Relaxed crystal structures

Li2MgSnS4 (Pmn21), relaxed in r2SCAN+rVV10:
{"group": "Pmn2_1", "cell": {"a": 7.865, "b": 6.941, "c": 6.424}, "sites": [["Li", "4b", 0.2481, 0.1677, 0], ["Mg", "2a", 0, 0.3403, 0.5015], ["Sn", "2a", 0, 0.6672, 0.9968], ["S", "2a", 0, 0.3412, 0.1191], ["S", "2a", 0, 0.6732, 0.6229], ["S", "4b", 0.2467, 0.8353, 0.1216]]}
